Relaxed structures from a DFT study of P on Ge's site at the 90° Shockley partial in Ge (Fd-3m)

They can include metastable forms and reference structures, such as a clean host or a free molecule. Learned potentials proposed many of the starting structures, and made any amorphous part.

The defect in the dipole's cell (Ge575P, charge +1), relaxed in r2SCAN:
576
Lattice="19.6782 -19.7375 0.0104 21.9969 19.7375 -0.0297 0 0 16.0607" pbc="T T T"
Ge 20.504 -16.855 0.015
Ge 22.786 -16.018 0.013
Ge 15.736 -13.563 0.012
Ge 22.694 -13.56 0.01
Ge 18.054 -12.736 0.013
Ge 24.973 -12.695 0.007
Ge 11.008 -10.296 0.016
Ge 18.021 -10.268 0.009
Ge 24.944 -10.253 0.005
Ge 20.343 -9.45 0.007
Ge 20.372 -6.987 0.008
Ge 27.264 -7 0.001
Ge 15.731 -6.157 0.003
Ge 22.697 -6.163 0.006
Ge 29.57 -6.2 0.028
Ge 8.612 -6.144 0.009
Ge 29.627 -3.76 0.018
Ge 8.527 -3.667 -0.002
Ge 15.834 -3.687 0.004
Ge 22.817 -3.703 -0.004
Ge 3.826 -2.878 0.02
Ge 18.207 -2.877 0.003
Ge 18.52 -0.424 0.01
Ge 1.127 0.415 0.03
Ge 20.855 0.42 -0.009
Ge 35.527 2.82 0.002
Ge 7.672 2.919 -0.005
Ge 21.151 2.872 0.002
Ge 14.357 3.023 0.016
Ge 30.625 3.579 0.035
Ge 23.498 3.702 0.001
Ge 37.83 3.708 -0.006
Ge 16.66 3.766 0.003
Ge 30.652 6.085 0.012
Ge 16.721 6.202 0.006
Ge 23.61 6.163 -0.001
Ge 33 6.934 -0.011
Ge 19.027 7.006 -0.001
Ge 25.952 6.972 0.001
Ge 25.983 9.442 -0.002
Ge 19.048 9.454 0.002
Ge 14.459 10.253 0.022
Ge 21.352 10.281 -0.007
Ge 28.316 10.259 0.009
Ge 21.315 12.738 -0.01
Ge 28.29 12.738 -0.005
Ge 16.722 13.507 -0.017
Ge 23.62 13.563 -0.012
Ge 23.52 16.024 -0.014
Ge 18.881 16.834 -0.023
Ge 3.493 -0.414 0.081
Ge 7.949 0.45 0.072
Ge 14.439 12.683 0.063
Ge 31.926 -2.983 0.16
Ge 13.925 0.645 0.275
Ge 32.487 -0.642 0.684
Ge 11.604 0.651 1.304
Ge 34.796 -0.631 1.723
Ge 11.042 3.004 1.84
Ge 12.198 -6.081 1.943
Ge 12.235 -3.575 1.875
Ge 24.34 0.406 1.939
Ge 8.714 7.065 1.938
Ge 17.047 -16.853 2.021
Ge 19.341 -16.014 2.023
Ge 19.234 -13.557 2.018
Ge 26.123 -13.528 1.999
Ge 14.507 -12.794 2.018
Ge 21.537 -12.732 2.015
Ge 14.502 -10.296 2.01
Ge 21.501 -10.275 2.012
Ge 28.375 -10.251 1.984
Ge 16.841 -9.462 2.019
Ge 30.688 -9.496 2.003
Ge 9.84 -9.437 2.025
Ge 23.804 -9.441 2.013
Ge 30.686 -7.079 2.016
Ge 16.875 -6.982 2.022
Ge 23.831 -6.99 2.012
Ge 9.844 -6.926 2.012
Ge 19.221 -6.169 2.018
Ge 26.14 -6.171 2.007
Ge 5.03 -3.689 2.034
Ge 19.335 -3.702 2.018
Ge 26.238 -3.719 2.006
Ge 35.221 -3.019 2.009
Ge 21.688 -2.874 2.005
Ge 28.545 -2.91 2.033
Ge 7.353 -2.827 2.043
Ge 14.68 -2.813 1.989
Ge 28.812 -0.452 1.962
Ge 21.968 -0.42 1.99
Ge 17.492 0.426 2.04
Ge 39.367 0.42 1.984
Ge 4.263 2.885 2.014
Ge 17.718 2.882 2.016
Ge 24.66 2.858 1.993
Ge 34.176 3.532 1.999
Ge 27.056 3.636 1.987
Ge 20.04 3.706 2.012
Ge 6.508 3.768 1.98
Ge 13.269 3.905 1.995
Ge 27.132 6.121 1.994
Ge 34.162 6.054 1.992
Ge 20.146 6.163 2.008
Ge 13.296 6.311 2.007
Ge 29.493 6.917 2.036
Ge 15.608 7.035 2.014
Ge 22.466 6.993 2.006
Ge 29.509 9.424 2.013
Ge 15.612 9.461 2.026
Ge 22.5 9.455 2.004
Ge 17.903 10.281 2.007
Ge 24.822 10.276 2.003
Ge 17.866 12.724 2.006
Ge 24.795 12.744 2
Ge 20.152 13.555 1.999
Ge 27.115 13.579 2.003
Ge 20.042 16.005 1.986
Ge 22.323 16.846 1.988
Ge 22.015 19.309 2
Ge 32.972 -6.284 2.104
Ge 15.177 -0.38 2.086
Ge 4.668 0.434 2.088
Ge 31.716 2.763 2.112
Ge 32.959 -3.862 2.166
Ge 7.082 -0.355 2.196
Ge 31.103 0.355 2.414
Ge 11.74 -0.354 3.608
Ge 35.762 0.355 3.825
Ge 11.13 -2.763 3.91
Ge 38.175 -0.438 3.934
Ge 27.665 0.379 3.941
Ge 9.886 3.854 3.861
Ge 9.871 6.277 3.921
Ge 20.512 -16.852 4.03
Ge 22.791 -16.011 4.031
Ge 15.728 -13.582 4.02
Ge 22.689 -13.56 4.023
Ge 18.049 -12.75 4.023
Ge 24.976 -12.73 4.017
Ge 11.008 -10.302 4.027
Ge 18.021 -10.283 4.021
Ge 24.936 -10.287 4.015
Ge 20.342 -9.46 4.019
Ge 27.228 -9.469 3.998
Ge 13.336 -9.427 4.009
Ge 20.375 -6.999 4.019
Ge 27.232 -7.043 4.01
Ge 13.352 -6.922 3.985
Ge 29.54 -6.308 4.014
Ge 22.695 -6.167 4.017
Ge 8.682 -6.056 4.03
Ge 15.715 -6.128 4.027
Ge 29.573 -3.905 4.026
Ge 36.335 -3.773 4.043
Ge 22.804 -3.71 4.013
Ge 15.795 -3.646 4.034
Ge 8.669 -3.534 4.023
Ge 3.794 -2.889 4.03
Ge 18.193 -2.862 4.03
Ge 25.125 -2.883 4.009
Ge 3.473 -0.424 4.036
Ge 25.351 -0.428 3.986
Ge 1.147 0.423 4.01
Ge 20.876 0.416 4.034
Ge 28.168 2.809 4.036
Ge 35.49 2.825 3.979
Ge 14.29 2.916 3.982
Ge 21.166 2.871 4.014
Ge 7.62 3.016 4.014
Ge 16.604 3.714 4.018
Ge 23.516 3.696 4.003
Ge 37.812 3.686 3.988
Ge 16.697 6.166 4.02
Ge 23.623 6.163 4.006
Ge 33.001 6.924 4.011
Ge 19.007 6.984 4.013
Ge 25.97 6.97 4.002
Ge 12.158 7.073 4.015
Ge 19.036 9.436 4.011
Ge 12.153 9.49 4.022
Ge 26.004 9.453 4.004
Ge 14.466 10.243 4.041
Ge 21.339 10.27 4.011
Ge 28.342 10.291 4.013
Ge 21.305 12.727 4.008
Ge 28.338 12.79 4.004
Ge 16.72 13.523 4.024
Ge 23.607 13.552 4.005
Ge 23.495 16.009 3.998
Ge 18.9 16.848 3.997
Ge 18.503 -0.409 4.087
Ge 14.033 0.453 4.064
Ge 30.612 3.574 4.147
Ge 30.647 6.08 4.08
Ge 14.452 12.663 4.076
Ge 31.799 -3.004 4.181
Ge 8.048 0.628 4.3
Ge 31.242 -0.652 4.717
Ge 10.358 0.642 5.342
Ge 28.924 -0.648 5.75
Ge 34.896 -0.451 5.949
Ge 39.35 0.41 5.941
Ge 10.92 2.984 5.871
Ge 17.018 -16.864 6.032
Ge 19.321 -16.028 6.036
Ge 19.223 -13.568 6.034
Ge 26.121 -13.512 6.039
Ge 14.555 -12.74 6.027
Ge 21.528 -12.744 6.032
Ge 14.527 -10.261 6.014
Ge 21.49 -10.287 6.03
Ge 28.383 -10.261 6
Ge 23.793 -9.46 6.022
Ge 30.682 -9.463 6.037
Ge 9.838 -9.444 6.036
Ge 16.861 -9.445 6.026
Ge 16.891 -6.976 6.023
Ge 23.813 -7.013 6.025
Ge 30.683 -7.044 6.04
Ge 9.844 -6.938 6.034
Ge 19.233 -6.166 6.025
Ge 26.117 -6.208 6.016
Ge 12.192 -6.09 6.009
Ge 26.182 -3.773 6.021
Ge 5.013 -3.711 6.027
Ge 19.35 -3.705 6.027
Ge 12.222 -3.586 5.984
Ge 28.481 -3.022 6.014
Ge 21.701 -2.873 6.027
Ge 35.17 -2.919 6.027
Ge 7.315 -2.823 6.019
Ge 21.987 -0.421 6.036
Ge 24.322 0.421 6.016
Ge 4.269 2.899 6.028
Ge 17.704 2.875 6.028
Ge 24.637 2.873 6.023
Ge 13.229 3.75 6
Ge 20.036 3.698 6.018
Ge 27.012 3.674 6.025
Ge 34.319 3.667 6.024
Ge 6.519 3.791 6.042
Ge 27.114 6.147 6.024
Ge 34.233 6.143 6.014
Ge 13.263 6.197 6.011
Ge 20.143 6.16 6.019
Ge 8.73 7.045 5.956
Ge 15.573 6.99 6.029
Ge 22.468 6.982 6.014
Ge 15.594 9.428 6.045
Ge 22.499 9.445 6.015
Ge 29.499 9.449 6.029
Ge 17.895 10.248 6.021
Ge 24.822 10.262 6.012
Ge 17.87 12.69 6.017
Ge 24.789 12.73 6.009
Ge 20.148 13.556 6.014
Ge 27.107 13.56 6.01
Ge 20.05 16.013 6.013
Ge 22.333 16.851 6.01
Ge 22.037 19.318 5.981
Ge 32.979 -6.269 6.086
Ge 32.957 -3.848 6.135
Ge 14.635 -2.812 6.066
Ge 6.802 -0.384 6.129
Ge 4.499 0.431 6.067
Ge 17.321 0.431 6.095
Ge 31.995 2.803 6.136
Ge 29.467 6.959 6.053
Ge 14.894 -0.343 6.202
Ge 32.619 0.392 6.426
Ge 10.228 -0.388 7.62
Ge 10.851 -2.801 7.915
Ge 27.952 0.322 7.857
Ge 36.044 0.383 7.922
Ge 9.888 3.844 7.912
Ge 20.505 -16.855 8.045
Ge 22.786 -16.018 8.043
Ge 15.737 -13.562 8.042
Ge 22.694 -13.56 8.04
Ge 18.055 -12.735 8.044
Ge 24.973 -12.695 8.037
Ge 11.008 -10.296 8.046
Ge 18.021 -10.268 8.04
Ge 24.944 -10.253 8.033
Ge 13.345 -9.453 8.024
Ge 20.344 -9.449 8.038
Ge 27.246 -9.438 8.007
Ge 13.377 -6.964 8
Ge 20.373 -6.987 8.039
Ge 27.265 -6.999 8.021
Ge 15.731 -6.157 8.032
Ge 22.698 -6.163 8.033
Ge 29.571 -6.2 8.039
Ge 8.612 -6.144 8.039
Ge 36.307 -3.795 8.018
Ge 8.527 -3.667 8.027
Ge 15.834 -3.687 8.032
Ge 22.817 -3.703 8.044
Ge 18.207 -2.877 8.031
Ge 25.156 -2.876 8.032
Ge 18.521 -0.424 8.04
Ge 25.522 -0.433 7.963
Ge 38.345 -0.435 7.985
Ge 20.855 0.42 8.019
Ge 28.216 2.798 7.995
Ge 35.529 2.822 8.033
Ge 7.672 2.919 8.025
Ge 21.151 2.872 8.031
Ge 14.357 3.023 8.047
Ge 23.499 3.702 8.029
Ge 37.831 3.709 8.025
Ge 16.66 3.766 8.033
Ge 30.652 6.086 8.045
Ge 16.721 6.202 8.036
Ge 23.61 6.163 8.029
Ge 9.864 6.266 7.966
Ge 33 6.936 8.019
Ge 12.159 7.049 8.015
Ge 19.027 7.006 8.028
Ge 25.952 6.971 8.03
Ge 25.984 9.442 8.027
Ge 12.154 9.474 8.025
Ge 19.049 9.454 8.031
Ge 21.352 10.281 8.023
Ge 28.316 10.259 8.039
Ge 21.316 12.738 8.02
Ge 28.29 12.738 8.025
Ge 16.722 13.509 8.016
Ge 23.62 13.563 8.018
Ge 23.521 16.024 8.017
Ge 18.884 16.834 8.02
Ge 29.627 -3.761 8.062
Ge 3.827 -2.877 8.05
Ge 3.494 -0.413 8.112
Ge 1.127 0.415 8.06
Ge 7.949 0.45 8.102
Ge 30.625 3.581 8.069
Ge 14.459 10.252 8.054
Ge 14.439 12.683 8.08
Ge 31.926 -2.978 8.172
Ge 13.924 0.645 8.305
Ge 32.491 -0.639 8.703
Ge 11.604 0.651 9.334
Ge 34.795 -0.625 9.752
Ge 12.233 -3.576 9.905
Ge 11.042 3.003 9.871
Ge 19.235 -13.556 10.048
Ge 26.124 -13.524 10.029
Ge 14.507 -12.793 10.048
Ge 21.538 -12.731 10.045
Ge 14.502 -10.296 10.04
Ge 21.501 -10.275 10.042
Ge 28.375 -10.247 10.011
Ge 16.84 -9.462 10.05
Ge 30.68 -9.478 10.047
Ge 23.805 -9.442 10.042
Ge 23.823 -6.992 10.041
Ge 30.686 -7.048 10.036
Ge 9.844 -6.926 10.042
Ge 19.218 -6.169 10.047
Ge 26.134 -6.181 10.027
Ge 12.198 -6.082 9.973
Ge 21.674 -2.872 10.038
Ge 14.678 -2.814 10.017
Ge 21.963 -0.418 10.02
Ge 28.824 -0.448 10.014
Ge 24.335 0.409 9.966
Ge 39.37 0.421 10.016
Ge 4.264 2.888 10.045
Ge 17.718 2.882 10.046
Ge 24.656 2.862 10.025
Ge 34.18 3.534 10.03
Ge 27.051 3.645 10.018
Ge 20.039 3.707 10.041
Ge 6.509 3.77 10.011
Ge 13.271 3.901 10.028
Ge 27.13 6.127 10.026
Ge 34.162 6.056 10.022
Ge 20.146 6.163 10.037
Ge 13.298 6.307 10.041
Ge 15.609 7.034 10.045
Ge 22.466 6.994 10.035
Ge 8.716 7.068 9.969
Ge 29.508 9.426 10.044
Ge 22.5 9.456 10.034
Ge 17.906 10.279 10.038
Ge 24.822 10.278 10.032
Ge 17.868 12.723 10.036
Ge 24.796 12.745 10.03
Ge 20.154 13.555 10.03
Ge 27.116 13.58 10.032
Ge 20.05 16.005 10.021
Ge 22.328 16.847 10.022
Ge 22.018 19.31 10.032
Ge 17.049 -16.852 10.052
Ge 19.343 -16.013 10.054
Ge 9.839 -9.437 10.055
Ge 16.873 -6.982 10.052
Ge 32.981 -6.291 10.13
Ge 5.032 -3.689 10.064
Ge 19.325 -3.702 10.05
Ge 26.233 -3.734 10.059
Ge 35.202 -3.015 10.053
Ge 28.557 -2.927 10.096
Ge 7.355 -2.826 10.073
Ge 15.177 -0.382 10.115
Ge 4.669 0.436 10.118
Ge 17.491 0.426 10.069
Ge 31.72 2.769 10.145
Ge 29.492 6.92 10.067
Ge 15.614 9.461 10.055
Ge 32.933 -3.873 10.18
Ge 7.083 -0.355 10.227
Ge 31.118 0.358 10.441
Ge 11.74 -0.355 11.638
Ge 11.13 -2.764 11.94
Ge 35.763 0.358 11.854
Ge 9.886 3.854 11.892
Ge 24.984 -12.718 12.047
Ge 24.946 -10.27 12.046
Ge 20.342 -9.461 12.05
Ge 27.247 -9.452 12.029
Ge 13.335 -9.428 12.039
Ge 20.371 -6.999 12.049
Ge 27.227 -7.015 12.041
Ge 13.35 -6.922 12.016
Ge 22.69 -6.168 12.047
Ge 22.79 -3.711 12.043
Ge 25.109 -2.88 12.04
Ge 25.34 -0.424 12.015
Ge 38.176 -0.436 11.964
Ge 1.15 0.427 12.04
Ge 27.651 0.391 11.968
Ge 35.492 2.827 12.01
Ge 14.292 2.911 12.012
Ge 21.163 2.873 12.045
Ge 7.621 3.018 12.045
Ge 16.605 3.712 12.049
Ge 23.512 3.7 12.033
Ge 37.814 3.687 12.019
Ge 23.622 6.167 12.036
Ge 9.872 6.278 11.952
Ge 33 6.924 12.041
Ge 19.009 6.983 12.043
Ge 25.967 6.978 12.032
Ge 12.158 7.074 12.045
Ge 19.038 9.434 12.041
Ge 26.003 9.459 12.034
Ge 21.341 10.269 12.042
Ge 28.341 10.294 12.043
Ge 21.307 12.727 12.038
Ge 28.338 12.791 12.035
Ge 23.609 13.552 12.035
Ge 23.501 16.01 12.029
Ge 18.899 16.849 12.027
Ge 20.516 -16.847 12.061
Ge 22.795 -16.005 12.062
Ge 15.728 -13.582 12.051
Ge 22.695 -13.552 12.054
Ge 18.049 -12.749 12.053
Ge 11.007 -10.302 12.058
Ge 18.02 -10.283 12.051
Ge 29.545 -6.261 12.051
Ge 8.682 -6.056 12.061
Ge 15.712 -6.129 12.057
P 29.564 -3.89 12.061
Ge 36.333 -3.775 12.072
Ge 15.788 -3.647 12.065
Ge 8.669 -3.533 12.054
Ge 3.798 -2.887 12.061
Ge 18.183 -2.862 12.06
Ge 3.476 -0.423 12.067
Ge 18.499 -0.408 12.117
Ge 14.034 0.449 12.094
Ge 20.871 0.419 12.064
Ge 28.164 2.82 12.066
Ge 30.646 6.082 12.11
Ge 16.699 6.165 12.051
Ge 12.154 9.494 12.052
Ge 14.469 10.241 12.071
Ge 14.456 12.661 12.106
Ge 16.724 13.521 12.054
Ge 31.756 -3.018 12.209
Ge 30.61 3.576 12.178
Ge 8.049 0.629 12.33
Ge 31.223 -0.648 12.744
Ge 10.358 0.641 13.372
Ge 28.916 -0.638 13.763
Ge 10.921 2.983 13.901
Ge 14.525 -10.263 14.044
Ge 28.383 -10.257 14.033
Ge 12.192 -6.09 14.04
Ge 26.182 -3.787 14.029
Ge 12.22 -3.586 14.015
Ge 28.496 -3.028 14.01
Ge 35.151 -2.918 14.041
Ge 7.316 -2.822 14.05
Ge 34.895 -0.45 13.976
Ge 24.314 0.426 14.046
Ge 39.35 0.412 13.971
Ge 13.23 3.746 14.028
Ge 34.229 6.139 14.044
Ge 13.266 6.192 14.037
Ge 8.732 7.047 13.986
Ge 22.468 6.983 14.046
Ge 22.5 9.445 14.046
Ge 24.822 10.264 14.044
Ge 17.872 12.688 14.047
Ge 24.79 12.731 14.04
Ge 20.15 13.556 14.043
Ge 27.108 13.56 14.041
Ge 20.054 16.013 14.038
Ge 22.336 16.852 14.037
Ge 22.038 19.319 14.01
Ge 17.02 -16.862 14.062
Ge 19.322 -16.027 14.066
Ge 19.224 -13.567 14.064
Ge 26.122 -13.509 14.069
Ge 14.553 -12.743 14.058
Ge 21.529 -12.743 14.063
Ge 21.49 -10.286 14.06
Ge 23.794 -9.461 14.054
Ge 9.838 -9.444 14.067
Ge 16.859 -9.447 14.056
Ge 30.676 -9.449 14.055
Ge 16.888 -6.977 14.053
Ge 23.804 -7.015 14.056
Ge 30.685 -7.019 14.087
Ge 9.843 -6.937 14.064
Ge 32.99 -6.276 14.121
Ge 19.23 -6.166 14.056
Ge 26.112 -6.217 14.056
Ge 5.014 -3.711 14.058
Ge 19.34 -3.705 14.055
Ge 21.687 -2.872 14.054
Ge 14.633 -2.812 14.099
Ge 21.981 -0.42 14.065
Ge 4.5 0.433 14.098
Ge 17.32 0.431 14.126
Ge 4.271 2.901 14.058
Ge 17.704 2.875 14.059
Ge 24.633 2.877 14.052
Ge 20.036 3.699 14.05
Ge 27.006 3.685 14.051
Ge 34.316 3.661 14.054
Ge 6.52 3.794 14.073
Ge 20.143 6.16 14.05
Ge 27.111 6.155 14.052
Ge 15.574 6.989 14.059
Ge 29.466 6.962 14.084
Ge 15.597 9.428 14.076
Ge 29.498 9.451 14.06
Ge 17.898 10.246 14.05
Ge 32.932 -3.859 14.175
Ge 6.803 -0.384 14.159
Ge 14.893 -0.344 14.234
Ge 31.991 2.793 14.162
Ge 32.617 0.375 14.461
Ge 10.228 -0.388 15.651
Ge 10.851 -2.801 15.947
Ge 27.941 0.331 15.886
Ge 9.888 3.843 15.941
Ge 27.246 -9.438 16.042
Ge 13.377 -6.965 16.031
Ge 36.305 -3.797 16.032
Ge 25.158 -2.877 16.049
Ge 25.517 -0.433 15.987
Ge 38.342 -0.435 16.013
Ge 36.039 0.382 15.953
Ge 28.213 2.804 16.009
Ge 9.864 6.266 15.996
Ge 12.159 7.047 16.034
Ge 12.155 9.471 16.041
Ge 13.345 -9.454 16.055
